Relaxed crystal structures

Ta2Nb3B6 (Cmmm), relaxed in r2SCAN:
{"group": "Cmmm", "cell": {"a": 3.15, "b": 22.738, "c": 3.298}, "sites": [["Ta", "4i", 0, 0.3055, 0], ["Nb", "2c", 0.5, 0, 0.5], ["Nb", "4j", 0, 0.1145, 0.5], ["B", "4i", 0, 0.0397, 0], ["B", "4i", 0, 0.4178, 0], ["B", "4j", 0, 0.2268, 0.5]]}

NbCoB3 (Cmcm), no spin, relaxed in r2SCAN:
{"group": "Cmcm", "cell": {"a": 3.185, "b": 17.765, "c": 3.059}, "sites": [["Nb", "4c", 0, 0.077, 0.25], ["Co", "4c", 0, 0.7945, 0.25], ["B", "4c", 0, 0.3697, 0.25], ["B", "4c", 0, 0.4743, 0.25], ["B", "4c", 0, 0.6826, 0.25]]}

NbNiB3 (Cmcm), relaxed in PBEsol:
{"group": "Cmcm", "cell": {"a": 3.198, "b": 17.857, "c": 3.048}, "sites": [["Nb", "4c", 0, 0.0756, 0.25], ["Ni", "4c", 0, 0.7937, 0.25], ["B", "4c", 0, 0.372, 0.25], ["B", "4c", 0, 0.4748, 0.25], ["B", "4c", 0, 0.6789, 0.25]]}

Nb3B4 (Immm), no spin, relaxed in r2SCAN:
{"group": "Immm", "cell": {"a": 3.145, "b": 3.303, "c": 14.097}, "sites": [["Nb", "2a", 0, 0, 0], ["Nb", "4j", 0.5, 0, 0.1849], ["B", "4i", 0, 0, 0.4358], ["B", "4j", 0.5, 0, 0.3678]]}
